Relaxed structures from a DFT study of the reaction SiH4(g) → SiH3* + H* (dissociative adsorption; SiH3 goes to the C atom and H to the Si atom) at an atom of a step's edge and the lower terrace's nearest (bare C and bare Si) on otherwise H-covered 4H-SiC(0001) with bilayer steps

They can include metastable forms and reference structures, such as a clean host or a free molecule. Learned potentials proposed many of the starting structures, and made any amorphous part.

A slab (C80H66Si81), relaxed in r2SCAN+rVV10 with the first 96 atoms held:
227
Lattice="12.2996 0 0 0 21.3035 0 0 0 22.5" pbc="T T F"
H 0 1.775 6
H 3.075 1.775 6
H 6.15 1.775 6
H 9.225 1.775 6
H 1.537 4.438 6
H 4.612 4.438 6
H 7.687 4.438 6
H 10.762 4.438 6
H 0 7.101 6
H 3.075 7.101 6
H 6.15 7.101 6
H 9.225 7.101 6
H 1.537 9.764 6
H 4.612 9.764 6
H 7.687 9.764 6
H 10.762 9.764 6
H 0 12.427 6
H 3.075 12.427 6
H 6.15 12.427 6
H 9.225 12.427 6
H 1.537 15.09 6
H 4.612 15.09 6
H 7.687 15.09 6
H 10.762 15.09 6
H 0 17.753 6
H 3.075 17.753 6
H 6.15 17.753 6
H 9.225 17.753 6
H 1.537 20.416 6
H 4.612 20.416 6
H 7.687 20.416 6
H 10.762 20.416 6
C 0 1.775 7.08
C 3.075 1.775 7.08
C 6.15 1.775 7.08
C 9.225 1.775 7.08
C 1.537 4.438 7.08
C 4.612 4.438 7.08
C 7.687 4.438 7.08
C 10.762 4.438 7.08
C 0 7.101 7.08
C 3.075 7.101 7.08
C 6.15 7.101 7.08
C 9.225 7.101 7.08
C 1.537 9.764 7.08
C 4.612 9.764 7.08
C 7.687 9.764 7.08
C 10.762 9.764 7.08
C 0 12.427 7.08
C 3.075 12.427 7.08
C 6.15 12.427 7.08
C 9.225 12.427 7.08
C 1.537 15.09 7.08
C 4.612 15.09 7.08
C 7.687 15.09 7.08
C 10.762 15.09 7.08
C 0 17.753 7.08
C 3.075 17.753 7.08
C 6.15 17.753 7.08
C 9.225 17.753 7.08
C 1.537 20.416 7.08
C 4.612 20.416 7.08
C 7.687 20.416 7.08
C 10.762 20.416 7.08
Si 0 0 7.707
Si 3.075 0 7.707
Si 6.15 0 7.707
Si 9.225 0 7.707
Si 1.537 2.663 7.707
Si 4.612 2.663 7.707
Si 7.687 2.663 7.707
Si 10.762 2.663 7.707
Si 0 5.326 7.707
Si 3.075 5.326 7.707
Si 6.15 5.326 7.707
Si 9.225 5.326 7.707
Si 1.537 7.989 7.707
Si 4.612 7.989 7.707
Si 7.687 7.989 7.707
Si 10.762 7.989 7.707
Si 0 10.652 7.707
Si 3.075 10.652 7.707
Si 6.15 10.652 7.707
Si 9.225 10.652 7.707
Si 1.537 13.315 7.707
Si 4.612 13.315 7.707
Si 7.687 13.315 7.707
Si 10.762 13.315 7.707
Si 0 15.978 7.707
Si 3.075 15.978 7.707
Si 6.15 15.978 7.707
Si 9.225 15.978 7.707
Si 1.537 18.641 7.707
Si 4.612 18.641 7.707
Si 7.687 18.641 7.707
Si 10.762 18.641 7.707
C 0 0.007 9.546
C 3.075 0.007 9.546
C 6.15 0.007 9.546
C 9.225 0.007 9.546
C 1.537 2.65 9.578
C 4.612 2.651 9.579
C 7.687 2.65 9.579
C 10.762 2.65 9.578
C -0.001 5.298 9.601
C 3.074 5.299 9.602
C 6.15 5.299 9.602
C 9.224 5.298 9.601
C 1.536 7.968 9.603
C 4.613 7.964 9.596
C 7.687 7.97 9.604
C 10.761 7.969 9.603
C 0 10.645 9.609
C 3.071 10.632 9.601
C 6.15 10.648 9.606
C 9.224 10.646 9.608
C 1.538 13.32 9.606
C 4.619 13.323 9.603
C 7.689 13.321 9.595
C 10.764 13.321 9.595
C 0.002 15.994 9.6
C 3.075 15.994 9.6
C 6.151 15.995 9.599
C 9.226 15.995 9.6
C 1.538 18.677 9.65
C 4.612 18.677 9.65
C 7.688 18.677 9.649
C 10.763 18.677 9.649
Si 0 1.757 10.172
Si 3.075 1.758 10.172
Si 6.149 1.758 10.172
Si 9.224 1.757 10.172
Si 1.537 4.402 10.231
Si 4.612 4.404 10.231
Si 7.687 4.402 10.231
Si 10.761 4.402 10.23
Si 3.074 7.069 10.238
Si 6.149 7.069 10.238
Si 9.224 7.068 10.234
Si 12.298 7.067 10.235
Si 1.533 9.741 10.246
Si 7.686 9.746 10.245
Si 10.761 9.745 10.244
Si 4.612 9.754 10.236
Si 3.083 12.413 10.191
Si 6.156 12.427 10.216
Si 9.226 12.43 10.206
Si 12.297 12.427 10.212
Si 1.539 15.103 10.22
Si 4.614 15.106 10.218
Si 7.688 15.101 10.213
Si 10.763 15.101 10.214
Si 0 17.772 10.245
Si 3.075 17.772 10.245
Si 6.15 17.772 10.244
Si 9.225 17.772 10.245
Si 1.538 20.498 10.258
Si 4.612 20.498 10.258
Si 7.687 20.498 10.258
Si 10.762 20.497 10.257
H 6.159 12.454 11.705
H 9.228 12.466 11.697
H 12.292 12.462 11.704
H 1.538 15.101 11.71
H 4.617 15.11 11.706
H 7.686 15.094 11.704
H 10.763 15.092 11.705
H 0.001 17.736 11.736
H 3.075 17.734 11.736
H 6.15 17.734 11.736
H 9.225 17.736 11.736
C -0.001 1.589 12.048
C 3.075 1.59 12.048
C 6.149 1.59 12.048
C 9.224 1.589 12.048
C 1.535 4.295 12.118
C 4.611 4.299 12.119
C 7.687 4.295 12.118
C 10.761 4.296 12.117
C 3.067 6.994 12.126
C 6.153 6.996 12.127
C 9.224 6.996 12.122
C 12.296 6.995 12.122
C 4.605 9.524 12.063
C 1.528 9.645 12.12
C 7.688 9.647 12.121
C 10.759 9.639 12.119
Si 1.537 0.522 12.347
Si 4.612 0.522 12.348
Si 7.686 0.522 12.347
Si 10.762 0.521 12.347
H 1.528 10.663 12.535
H 7.694 10.662 12.541
H 10.759 10.654 12.541
Si 3.074 3.367 12.72
Si 6.149 3.367 12.72
Si 9.224 3.365 12.719
Si 12.298 3.365 12.719
Si 1.531 6.087 12.737
Si 4.61 6.094 12.738
Si 7.689 6.087 12.737
Si 10.76 6.088 12.735
Si 3.064 8.79 12.759
Si 6.151 8.791 12.759
Si 9.222 8.773 12.75
Si 12.295 8.773 12.751
H 4.005 13.493 13.474
H 1.537 21.204 13.699
H 4.612 21.205 13.699
H 7.686 21.204 13.699
H 10.762 21.203 13.698
H 3.073 3.353 14.21
H 6.149 3.353 14.21
H 9.224 3.352 14.21
H 12.298 3.351 14.209
H 1.528 6.092 14.229
H 4.61 6.098 14.229
H 7.693 6.093 14.229
H 10.76 6.095 14.226
H 3.075 8.782 14.248
H 6.14 8.791 14.248
H 9.222 8.776 14.241
H 12.295 8.775 14.241
H 5.371 11.653 14.252
H 2.959 11.529 14.424
Si 4.133 12.432 14.499
H 4.189 13.041 15.85
